Relaxed structures from a DFT study of an O vacancy near the interface of amorphous Al2O3 on amorphous In3GaZn2O8

They can include metastable forms and reference structures, such as a clean host or a free molecule. Learned potentials proposed many of the starting structures, and made any amorphous part.

A reaction's end (Al52Ga10HIn30O157Zn20, charge +1), relaxed in r2SCAN:
270
Lattice="11 0 0 0 11 0 0 0 26.1985" pbc="T T T"
O 0.359 10.181 0.213
In 8.305 3.522 0.349
O 7.543 9.502 0.279
In 2.555 3.846 0.562
O 5.601 7.166 0.626
Zn 6.838 0.227 0.844
Zn 3.555 0.451 0.779
O 9.244 5.248 0.931
Ga 5.752 5.277 1.048
In 3.526 7.529 1.099
In 9.417 9.237 1.111
O 5.989 3.22 1.174
O 1.376 7.849 1.156
In 0.088 6.177 1.272
O 3.879 5.267 1.439
Zn 0.039 2.54 1.554
O 3.294 9.766 1.725
O 9.185 2.322 1.787
O 3.321 2.128 1.931
Zn 1.361 9.788 1.975
O 1.046 4.115 2.116
O 9.425 7.585 2.425
O 5.834 0.16 2.51
O 0.843 0.92 2.542
Zn 8.492 5.771 2.642
O 8.888 10.597 2.66
In 5.362 2.193 2.841
O 6.556 5.639 2.776
O 4.003 7.372 3.162
Zn 4.154 5.227 3.426
Ga 10.385 0.214 3.525
Ga 2.333 1.618 3.454
O 0.635 6.684 3.521
In 4.343 9.577 3.541
Zn 8.896 2.736 3.638
O 0.291 9.551 3.687
O 9.514 4.548 3.92
O 7.191 1.975 4.018
In 0.749 4.661 4.093
Ga 10.226 7.844 4.098
O 6.183 8.959 4.219
In 7.316 10.73 4.241
O 3.438 0.398 4.294
O 4.736 3.569 4.298
Zn 2.373 7.253 4.261
In 6.415 6.923 4.519
O 1.753 2.809 4.731
O 10.084 1.478 4.816
O 2.712 5.415 4.819
O 8.532 7.108 5.011
O 2.967 8.803 5.283
Zn 1.194 9.538 5.477
O 8.814 10.04 5.672
In 6.28 2.705 5.754
O 7.004 4.777 5.767
In 9.037 5.155 5.908
O 10.865 8.033 5.884
O 6.202 0.418 5.965
Zn 4.164 0.407 6.083
In 3.185 3.909 6.128
O 0.166 4.816 6.138
Zn 0.512 2.704 6.231
O 5.195 6.793 6.213
O 4.383 2.281 6.622
In 9.748 0.524 6.777
In 8.888 8.293 6.917
H 7.697 2.656 6.956
Zn 0.457 6.506 7.049
O 0.71 10.638 6.987
In 3.945 8.15 7.11
Zn 5.925 5.369 7.301
O 10.087 2.464 7.476
O 1.923 2.929 7.649
O 4.263 10.201 7.622
O 9.445 6.307 7.666
O 1.809 7.684 7.856
O 7.111 8.64 7.942
O 4.186 4.644 8.032
In 6.44 10.705 7.964
Ga 0.878 9.343 8.274
O 8.414 0.415 8.425
In 3.87 2.492 8.667
In 7.839 2.639 8.825
O 10.133 8.958 8.792
O 5.925 1.642 8.885
O 6.844 4.733 8.917
In 0.317 2.942 9.164
O 4.385 7.918 9.214
Zn 8.639 5.494 9.265
O 9.394 3.763 9.833
Zn 2.281 7.41 9.821
O 1.827 9.516 9.845
In 3.963 10.022 9.838
O 3.238 0.988 9.948
In 6.55 8.079 9.884
O 10.884 1.071 10.049
In 4.831 5.135 10.025
O 6.093 10.128 10.158
In 9.166 0.001 10.337
O 1.806 3.649 10.402
O 8.477 7.106 10.406
Ga 10.134 7.936 10.372
Zn 1.507 0.321 10.638
O 0.521 6.803 10.626
O 4.574 3.182 10.674
Zn 5.888 1.575 10.866
O 7.912 1.618 10.903
O 3.197 6.218 11.054
O 5.991 6.437 11.147
O 9.836 9.417 11.538
Ga 2.979 2.689 11.577
In 1.408 5.232 11.861
In 9.096 2.96 11.952
O 3.726 9.479 11.981
Zn 7.815 6.384 12.166
O 2.038 1.232 12.273
In 4.469 7.414 12.292
O 10.805 3.925 12.446
O 7.871 4.535 12.633
O 5.277 1.184 12.653
O 6.23 8.513 12.682
Zn 5.502 10.295 12.771
O 2.874 4.004 12.865
O 9.973 1.307 13.232
Ga 9.906 8.907 13.331
O 8.678 7.519 13.523
Ga 0.792 1.391 13.581
In 2.444 9.427 13.627
O 0.613 8.328 13.719
O 0.893 5.609 14.029
O 3.381 7.494 13.997
Ga 5.868 1.996 14.174
Al 10.928 4.178 14.173
O 5.643 3.839 14.266
Al 7.471 4.188 14.314
O 7.692 2.373 14.401
Zn 3.811 4.433 14.388
In 7.104 8.481 14.589
O 1.29 10.908 14.553
O 0.877 2.812 14.739
O 6.334 10.441 14.651
O 9.394 9.89 14.83
Al 0.732 7.049 14.945
O 9.404 4.46 15.034
In 9.124 1.042 15.201
O 7.24 5.673 15.371
O 3.05 9.367 15.701
Al 3.619 7.617 15.848
O 5.226 1.548 15.911
O 4.022 5.745 15.899
Al 8.94 5.948 15.95
O 10.189 7.223 15.855
O 5.595 7.665 15.943
O 1.9 6.873 16.219
Al 6.121 0.042 16.276
O 2.976 3.502 16.274
Al 9.748 8.927 16.32
Al 1.798 10.496 16.251
Al 5.733 5.838 16.408
Al 1.194 2.613 16.508
O 8.058 8.438 16.625
O 10.349 2.039 16.702
Al 2.345 5.176 16.684
O 7.801 0.383 16.783
O 2.026 1.111 16.87
Al 4.516 2.847 16.941
O 0.268 9.695 16.937
O 0.61 4.302 17.023
O 5.703 4.165 17.236
Al 9.748 3.572 17.399
O 5.478 9.837 17.39
O 8.861 5.155 17.535
Al 6.513 8.266 17.492
O 8.01 2.875 17.829
O 3.837 7.747 17.855
O 6.587 6.402 17.976
Al 7.238 4.448 18.122
O 2.571 10.24 18.219
Al 7.89 1.216 18.34
Al 4.072 9.399 18.348
O 4.174 2.004 18.435
O 2.519 5.301 18.435
Al 2.509 1.114 18.703
Al 0.814 9.614 18.674
O 1.399 2.571 18.779
Al 2.687 6.961 18.936
Al 1.088 4.372 19.084
O 6.447 0.605 19.184
O 10.166 3.499 19.203
O 1.302 7.994 19.167
O 6.808 8.561 19.246
O 10.132 9.101 19.289
O 9.301 0.885 19.367
Al 10.858 1.855 19.526
O 0.021 5.749 19.494
O 0.77 0.214 19.55
Al 7.192 6.83 19.689
O 7.474 4.744 19.88
Al 10.642 7.447 19.926
Al 5.032 1.547 19.951
Al 9.405 5.05 19.987
O 8.9 6.822 20.038
O 4.514 9.38 20.142
Al 6.361 10.007 20.3
Al 9.452 10.362 20.277
O 3.319 0.885 20.406
O 3.425 6.801 20.528
O 5.859 2.856 20.944
O 1.852 4.31 20.868
O 5.915 6.42 20.87
O 7.948 10.227 21.095
O 0.42 1.924 21.264
Al 6.093 4.668 21.3
Al 4.807 7.791 21.284
Al 0.933 0.212 21.448
O 5.53 0.377 21.408
Al 3.763 10.484 21.502
Al 2.932 5.513 21.614
O 0.118 7.456 21.644
O 2.045 9.842 21.558
O 9.747 4.698 21.705
O 10.391 10.433 21.748
O 6.152 8.797 21.975
Al 1.378 3.107 22.066
O 4.35 4.604 22.2
Al 6.423 1.712 22.26
Al 1.681 8.174 22.396
Al 0.121 5.785 22.544
O 3.619 8.311 22.575
O 8.112 2.193 22.664
Al 7.549 9.547 22.672
O 7.14 4.817 22.816
O 1.903 6.339 22.774
Al 8.701 3.92 22.895
O 2.768 2.422 22.98
O 0.66 4.082 23.28
O 3.942 10.918 23.333
O 0.98 0.45 23.449
Al 10.454 10.034 23.446
Al 4.129 3.423 23.502
O 8.986 8.907 23.5
O 7.024 0.046 23.628
O 5.565 2.386 23.686
Al 2.618 0.896 23.886
O 0.739 8.836 23.877
O 10.086 5.965 23.974
O 5.019 6.456 24.085
Al 8.368 1.319 24.236
Al 6.558 5.754 24.231
Al 4.143 7.919 24.198
Al 5.375 10.8 24.377
O 9.26 3.481 24.545
Al 9.3 7.409 24.479
O 9.787 0.333 24.578
O 7.585 7.099 24.843
O 5.393 9.094 24.824
Al 10.959 4.11 24.877
O 4.011 3.438 25.285
O 2.831 8.107 25.346
Al 0.469 0.752 25.35
O 2.295 0.795 25.574
Al 5.678 2.627 25.606
O 6.571 4.59 25.572
Al 1.04 8.514 25.636
O 7.434 1.786 25.674
O 5.159 0.784 25.849
O 0.345 2.497 25.799
Al 6.568 8.206 25.822
O 1.053 5.102 25.879
O 10.264 7.867 25.887

A reaction's end (Al52Ga10HIn30O157Zn20, charge +1), relaxed in r2SCAN:
270
Lattice="11 0 0 0 11 0 0 0 26.1985" pbc="T T T"
O 0.386 10.164 0.184
O 7.555 9.496 0.278
In 8.279 3.493 0.419
In 2.571 3.827 0.573
O 5.612 7.16 0.632
Zn 6.88 0.252 0.803
Zn 3.59 0.485 0.789
O 9.31 5.186 0.906
In 9.453 9.214 1.036
Ga 5.763 5.266 1.058
In 3.545 7.523 1.075
O 1.401 7.849 1.136
O 6.031 3.192 1.226
In 0.127 6.171 1.263
O 3.895 5.253 1.446
Zn 10.992 2.56 1.581
O 3.34 9.785 1.713
O 9.143 2.321 1.901
Zn 1.403 9.775 1.937
O 3.4 2.151 1.965
O 1.063 4.09 2.124
O 9.47 7.568 2.36
O 5.963 0.244 2.515
O 0.891 0.918 2.495
Zn 8.55 5.754 2.608
O 8.973 10.595 2.568
O 6.624 5.61 2.733
In 5.423 2.229 2.972
O 3.954 7.362 3.139
Ga 2.366 1.605 3.427
Zn 4.121 5.273 3.438
Ga 10.444 0.211 3.47
O 0.636 6.658 3.505
In 4.338 9.542 3.546
O 0.324 9.54 3.646
Zn 8.843 2.685 3.759
O 9.506 4.512 3.938
O 6.242 8.867 3.92
In 7.403 10.572 4.05
In 0.755 4.637 4.097
Ga 10.245 7.848 4.053
O 3.524 0.422 4.264
Zn 2.362 7.24 4.281
O 7.158 1.918 4.364
O 4.832 3.696 4.372
In 6.457 6.9 4.462
O 1.796 2.781 4.719
O 10.162 1.457 4.784
O 2.678 5.394 4.831
O 8.598 7.153 4.937
O 2.951 8.851 5.238
Zn 1.169 9.53 5.456
O 8.868 10.01 5.532
H 6.45 0.84 5.793
O 7.016 5.105 5.759
In 9.088 5.224 5.892
O 10.894 8.021 5.858
O 6.132 10.934 5.909
In 6.381 3.104 5.977
O 5.018 6.91 6.007
Zn 4.052 0.361 6.116
In 3.227 3.853 6.103
Zn 0.529 2.675 6.209
O 0.185 4.785 6.154
O 4.484 2.196 6.574
In 9.787 0.46 6.69
In 8.913 8.296 6.867
O 0.729 10.626 6.975
Zn 0.473 6.494 7.052
In 3.846 8.178 7.102
Zn 5.795 5.689 7.238
O 10.049 2.414 7.422
O 1.946 2.843 7.615
O 9.483 6.332 7.661
O 4.193 10.202 7.671
O 1.776 7.704 7.847
O 7.099 8.56 7.806
O 4.245 4.576 7.948
In 6.407 10.555 8.067
O 8.416 0.317 8.305
Ga 0.863 9.354 8.294
In 7.944 2.489 8.494
In 3.935 2.438 8.631
O 10.112 8.983 8.812
O 5.954 1.529 8.883
O 6.627 5.694 8.925
In 0.314 2.934 9.125
Zn 8.592 5.486 9.224
O 4.316 7.821 9.162
O 9.289 3.735 9.707
In 6.534 7.785 9.718
Zn 2.264 7.429 9.836
O 1.834 9.526 9.846
In 3.979 9.982 9.905
O 3.279 0.997 9.993
O 10.889 1.042 9.953
In 4.746 5.227 10.023
O 6.107 9.871 10.111
In 9.19 10.928 10.261
O 1.813 3.638 10.353
O 8.502 7.057 10.45
Ga 10.125 7.906 10.385
Zn 1.508 0.331 10.622
O 4.612 3.223 10.592
O 0.52 6.78 10.585
O 7.959 1.545 10.815
Zn 5.969 1.687 10.863
O 3.166 6.252 11.087
O 5.931 6.4 11.339
Ga 3.009 2.655 11.518
O 9.869 9.404 11.536
In 1.414 5.208 11.835
In 9.072 2.929 11.879
O 3.709 9.484 12.008
Zn 7.776 6.369 12.204
O 2.016 1.233 12.253
O 10.781 3.913 12.371
In 4.471 7.428 12.38
O 5.306 1.208 12.617
O 7.859 4.483 12.603
O 2.896 3.97 12.813
O 6.19 8.561 12.792
Zn 5.514 10.326 12.784
O 9.958 1.312 13.221
Ga 9.888 8.887 13.326
O 8.658 7.51 13.539
Ga 0.774 1.391 13.562
In 2.419 9.439 13.647
O 0.598 8.333 13.726
O 0.871 5.601 13.979
O 3.313 7.499 14.027
Al 10.893 4.173 14.102
Ga 5.87 1.957 14.196
O 5.633 3.805 14.264
Al 7.459 4.164 14.294
O 7.683 2.358 14.422
Zn 3.803 4.394 14.368
In 7.115 8.534 14.626
O 1.283 10.932 14.57
O 0.871 2.835 14.694
O 6.358 10.525 14.674
O 9.382 9.878 14.83
Al 0.733 7.03 14.925
O 9.392 4.466 14.979
In 9.108 1.027 15.196
O 7.226 5.653 15.357
O 3.035 9.374 15.723
O 10.186 7.211 15.844
O 5.21 1.55 15.94
O 4.016 5.739 15.886
Al 8.933 5.933 15.917
Al 3.599 7.616 15.863
O 5.587 7.666 15.955
O 1.881 6.85 16.221
Al 6.125 0.062 16.317
O 2.971 3.494 16.256
Al 9.753 8.912 16.32
Al 1.787 10.509 16.271
Al 5.728 5.835 16.396
Al 1.177 2.616 16.454
O 8.058 8.443 16.64
O 10.344 2.046 16.667
Al 2.348 5.164 16.687
O 7.811 0.378 16.813
O 1.999 1.129 16.892
O 0.26 9.695 16.95
Al 4.507 2.853 16.954
O 0.618 4.279 17.04
O 5.695 4.167 17.241
Al 9.747 3.556 17.411
O 5.474 9.833 17.401
O 8.862 5.139 17.506
Al 6.508 8.258 17.5
O 8.008 2.87 17.842
O 3.818 7.746 17.859
O 6.593 6.395 17.974
Al 7.238 4.449 18.113
O 2.563 10.253 18.23
Al 4.06 9.399 18.35
Al 7.893 1.216 18.363
O 2.527 5.289 18.44
O 4.166 2.015 18.454
Al 2.503 1.127 18.721
Al 0.809 9.614 18.688
O 1.402 2.569 18.851
Al 2.681 6.951 18.944
Al 1.092 4.364 19.087
O 6.441 0.605 19.19
O 10.159 3.492 19.211
O 1.303 7.993 19.18
O 6.802 8.549 19.254
O 10.133 9.095 19.308
O 9.305 0.89 19.389
O 0.022 5.745 19.48
O 0.759 0.206 19.579
Al 10.861 1.857 19.566
Al 7.194 6.819 19.689
O 7.477 4.74 19.877
Al 10.643 7.438 19.931
Al 5.029 1.547 19.968
Al 9.409 5.045 19.982
O 8.902 6.814 20.038
O 4.511 9.373 20.144
Al 6.361 10.002 20.301
Al 9.463 10.364 20.291
O 3.315 0.882 20.424
O 3.422 6.795 20.535
O 1.839 4.324 20.898
O 5.916 6.41 20.871
O 5.863 2.844 20.966
O 7.951 10.226 21.094
O 0.417 1.914 21.305
Al 6.098 4.657 21.305
Al 4.815 7.789 21.274
O 5.525 0.365 21.413
Al 0.939 0.203 21.468
Al 3.767 10.478 21.511
Al 2.939 5.513 21.632
O 2.049 9.832 21.571
O 9.765 4.693 21.695
O 0.122 7.428 21.652
O 10.393 10.429 21.77
O 6.159 8.794 21.979
Al 1.386 3.102 22.085
O 4.359 4.604 22.214
Al 6.443 1.681 22.281
Al 1.686 8.162 22.394
Al 0.133 5.757 22.549
O 8.13 2.206 22.63
O 3.631 8.302 22.57
Al 7.55 9.564 22.677
O 7.151 4.822 22.823
O 1.908 6.33 22.8
Al 8.711 3.93 22.881
O 2.782 2.426 22.996
O 0.651 4.058 23.306
O 3.947 10.913 23.35
O 1 0.443 23.481
Al 4.149 3.42 23.514
O 8.98 8.897 23.512
Al 10.448 10.028 23.465
O 7.028 0.079 23.608
O 5.586 2.389 23.702
Al 2.635 0.904 23.907
O 0.742 8.827 23.864
O 10.057 5.903 23.975
O 5.03 6.449 24.108
Al 8.454 1.439 24.243
Al 6.564 5.737 24.248
Al 4.168 7.922 24.187
Al 5.397 10.804 24.373
O 9.239 3.396 24.533
Al 9.303 7.38 24.461
O 9.795 0.34 24.587
O 5.419 9.094 24.817
Al 10.933 4.094 24.898
O 7.599 7.074 24.866
O 4.03 3.432 25.302
O 2.853 8.114 25.33
Al 0.48 0.755 25.355
O 2.307 0.856 25.602
Al 5.692 2.622 25.624
O 6.571 4.565 25.589
Al 1.066 8.501 25.61
O 7.456 1.782 25.687
O 0.29 2.485 25.836
O 10.3 7.831 25.849
Al 6.58 8.199 25.825
O 5.179 0.782 25.85
O 1.068 5.076 25.88

A reaction's end (Al52Ga10HIn30O157Zn20, charge +1), relaxed in HSE06:
270
Lattice="11 0 0 0 11 0 0 0 26.1985" pbc="T T T"
O 0.318 10.133 0.196
O 7.528 9.51 0.266
In 8.273 3.531 0.379
In 2.576 3.843 0.589
O 5.571 7.206 0.617
Zn 6.84 0.246 0.806
Zn 3.567 0.45 0.753
O 9.223 5.232 0.949
Ga 5.738 5.316 1.024
In 3.505 7.54 1.073
O 1.351 7.802 1.11
In 9.393 9.209 1.062
O 5.995 3.235 1.165
In 0.065 6.14 1.22
O 3.876 5.271 1.441
Zn 0.046 2.477 1.557
O 3.268 9.761 1.705
O 9.185 2.321 1.778
O 3.316 2.11 1.934
Zn 1.337 9.764 1.941
O 1.051 4.061 2.108
O 9.416 7.581 2.377
O 5.84 0.198 2.478
O 0.849 0.876 2.562
O 8.892 10.572 2.635
O 6.534 5.669 2.749
Zn 8.483 5.766 2.658
In 5.373 2.204 2.826
O 3.998 7.382 3.125
Zn 4.138 5.181 3.434
Ga 10.377 0.165 3.523
Ga 2.341 1.593 3.463
O 0.616 6.626 3.47
In 4.288 9.582 3.514
Zn 8.898 2.693 3.633
O 0.282 9.504 3.66
O 9.494 4.515 3.906
O 7.181 1.968 4.046
Ga 10.227 7.811 4.03
In 0.724 4.617 4.078
Zn 2.371 7.189 4.216
O 6.134 9.042 4.191
In 7.313 10.755 4.221
O 3.459 0.382 4.303
O 4.716 3.52 4.299
In 6.357 7.023 4.394
O 1.729 2.767 4.74
O 10.081 1.429 4.818
O 2.673 5.35 4.804
O 8.46 7.062 4.924
O 2.915 8.759 5.236
Zn 1.148 9.455 5.467
O 8.833 9.997 5.592
In 6.267 2.661 5.788
O 6.984 4.67 5.801
O 10.808 7.952 5.826
In 8.977 5.145 5.858
O 6.288 0.438 6.035
O 5.073 6.776 5.992
Zn 4.218 0.351 6.089
In 3.165 3.844 6.122
O 0.1 4.746 6.113
Zn 0.481 2.692 6.263
O 4.374 2.22 6.628
In 9.77 0.418 6.744
In 8.867 8.237 6.828
Zn 0.395 6.442 7.038
In 3.886 8.089 7.035
O 0.691 10.544 6.98
H 7.612 2.89 7.153
Zn 5.836 5.453 7.166
O 10.084 2.32 7.538
O 9.406 6.266 7.615
O 4.295 10.097 7.574
O 1.904 2.907 7.675
O 1.743 7.632 7.821
O 7.095 8.571 7.766
O 4.201 4.566 7.972
In 6.453 10.592 7.997
Ga 0.853 9.281 8.293
O 8.476 0.245 8.441
In 3.925 2.453 8.663
In 8.059 2.34 8.809
O 10.122 8.906 8.826
O 6.021 1.601 8.941
O 6.614 5.65 8.892
O 4.312 7.732 9.092
In 0.325 2.913 9.192
Zn 8.569 5.461 9.225
In 6.53 7.754 9.628
O 9.309 3.74 9.802
Zn 2.222 7.384 9.807
O 1.858 9.485 9.817
In 4 9.891 9.802
O 3.35 0.887 9.866
In 4.703 5.269 9.976
O 6.089 9.828 10.04
O 10.946 1.035 10.065
O 1.739 3.716 10.43
Ga 10.089 7.88 10.4
In 9.27 10.914 10.372
O 8.47 7.036 10.451
Zn 1.628 0.337 10.605
O 4.533 3.254 10.617
O 0.488 6.776 10.641
O 8.01 1.533 10.922
Zn 5.901 1.665 10.882
O 3.139 6.264 11.086
O 5.911 6.415 11.293
Ga 2.959 2.827 11.589
O 9.855 9.356 11.583
In 1.348 5.28 11.918
In 9.079 2.928 12.034
O 3.701 9.464 11.981
O 2.075 1.328 12.229
Zn 7.736 6.399 12.222
In 4.462 7.417 12.356
O 10.769 3.924 12.512
O 5.36 1.176 12.638
O 7.904 4.527 12.724
O 6.165 8.533 12.845
Zn 5.486 10.29 12.76
O 2.872 4.104 12.88
O 10.027 1.308 13.277
Ga 9.895 8.863 13.378
Ga 0.852 1.416 13.576
O 8.636 7.522 13.586
In 2.445 9.385 13.648
O 0.605 8.329 13.78
O 0.833 5.631 14.049
O 3.346 7.48 14.029
Ga 5.929 1.868 14.233
Al 10.936 4.165 14.242
O 5.628 3.726 14.297
O 7.737 2.352 14.417
Al 7.394 4.139 14.355
Zn 3.825 4.367 14.437
O 1.371 10.928 14.527
In 7.112 8.572 14.653
O 6.367 10.564 14.694
O 0.938 2.819 14.756
O 9.396 9.89 14.857
Al 0.729 7.05 14.999
In 9.174 1.038 15.234
O 9.488 4.398 15.252
O 7.252 5.604 15.427
O 3.071 9.361 15.715
O 4.041 5.749 15.913
O 10.183 7.231 15.902
Al 3.625 7.612 15.867
O 5.263 1.552 15.986
Al 8.937 5.954 16.008
O 5.614 7.664 15.964
O 1.913 6.864 16.248
Al 1.833 10.507 16.243
O 3.017 3.508 16.284
Al 6.165 0.066 16.358
Al 5.738 5.849 16.446
Al 9.755 8.938 16.353
Al 1.23 2.616 16.537
O 10.393 2.039 16.708
Al 2.378 5.176 16.707
O 8.059 8.458 16.651
O 7.856 0.39 16.818
O 2.07 1.115 16.864
O 0.294 9.711 16.917
Al 4.543 2.859 16.977
O 0.664 4.318 17.011
Al 9.768 3.621 17.295
O 5.706 4.184 17.279
O 5.497 9.831 17.41
Al 6.516 8.26 17.518
O 8.881 5.205 17.62
O 8.033 2.91 17.784
O 3.844 7.747 17.867
O 6.594 6.416 17.994
Al 7.252 4.465 18.136
O 2.588 10.252 18.219
Al 7.915 1.267 18.346
Al 4.076 9.399 18.346
O 4.179 2.029 18.465
O 2.54 5.303 18.454
Al 2.53 1.123 18.703
O 1.423 2.582 18.747
Al 0.83 9.632 18.655
Al 2.682 6.967 18.942
O 10.203 3.524 19.134
Al 1.082 4.383 19.06
O 6.457 0.648 19.16
O 1.311 8.019 19.161
O 10.136 9.122 19.247
O 6.8 8.561 19.266
O 9.316 0.919 19.365
O 0.778 0.23 19.522
Al 10.872 1.88 19.484
O 0.042 5.782 19.453
Al 7.197 6.833 19.709
O 7.467 4.764 19.887
Al 9.42 5.07 19.898
Al 10.645 7.467 19.899
Al 5.045 1.574 19.969
O 8.91 6.839 20.014
O 4.514 9.398 20.137
Al 9.46 10.382 20.243
Al 6.359 10.032 20.285
O 3.317 0.905 20.412
O 3.421 6.815 20.535
O 1.841 4.328 20.869
O 5.918 6.437 20.891
O 5.863 2.879 20.967
O 7.954 10.249 21.06
O 0.437 1.932 21.227
Al 6.107 4.681 21.317
Al 4.809 7.812 21.28
Al 0.94 0.222 21.411
O 5.545 0.407 21.384
O 2.051 9.854 21.545
Al 3.767 10.504 21.481
O 9.782 4.689 21.609
Al 2.92 5.528 21.619
O 0.114 7.478 21.615
O 10.398 10.442 21.71
Al 1.361 3.121 22.05
O 6.14 8.844 21.971
O 4.338 4.626 22.22
Al 6.464 1.73 22.28
Al 1.669 8.182 22.37
Al 0.077 5.791 22.489
O 3.603 8.31 22.565
Al 7.535 9.616 22.647
O 8.129 2.304 22.662
O 7.152 4.873 22.83
O 1.857 6.337 22.766
Al 8.769 4.073 22.919
O 2.738 2.449 23
O 0.601 4.069 23.27
O 3.949 10.945 23.295
O 0.974 0.453 23.42
Al 10.433 10.048 23.405
Al 4.119 3.43 23.503
O 8.957 8.946 23.473
O 7.018 0.127 23.571
O 5.556 2.406 23.689
O 9.86 5.94 23.792
O 0.714 8.845 23.849
Al 2.61 0.891 23.855
O 5.003 6.497 24.109
Al 8.466 1.494 24.232
Al 6.539 5.791 24.231
Al 4.132 7.961 24.188
Al 5.386 10.853 24.333
Al 9.248 7.423 24.409
O 9.79 0.356 24.544
O 9.288 3.405 24.564
O 7.551 7.142 24.838
O 5.374 9.148 24.806
Al 0.018 3.915 24.894
Al 0.481 0.671 25.317
O 4.001 3.439 25.292
O 2.812 8.114 25.329
O 2.299 0.694 25.537
Al 5.677 2.636 25.592
O 6.565 4.632 25.578
Al 1.013 8.489 25.598
O 7.437 1.821 25.658
O 5.165 0.805 25.828
O 0.382 2.39 25.81
O 10.248 7.818 25.818
Al 6.532 8.24 25.798
O 1.012 5.012 25.865
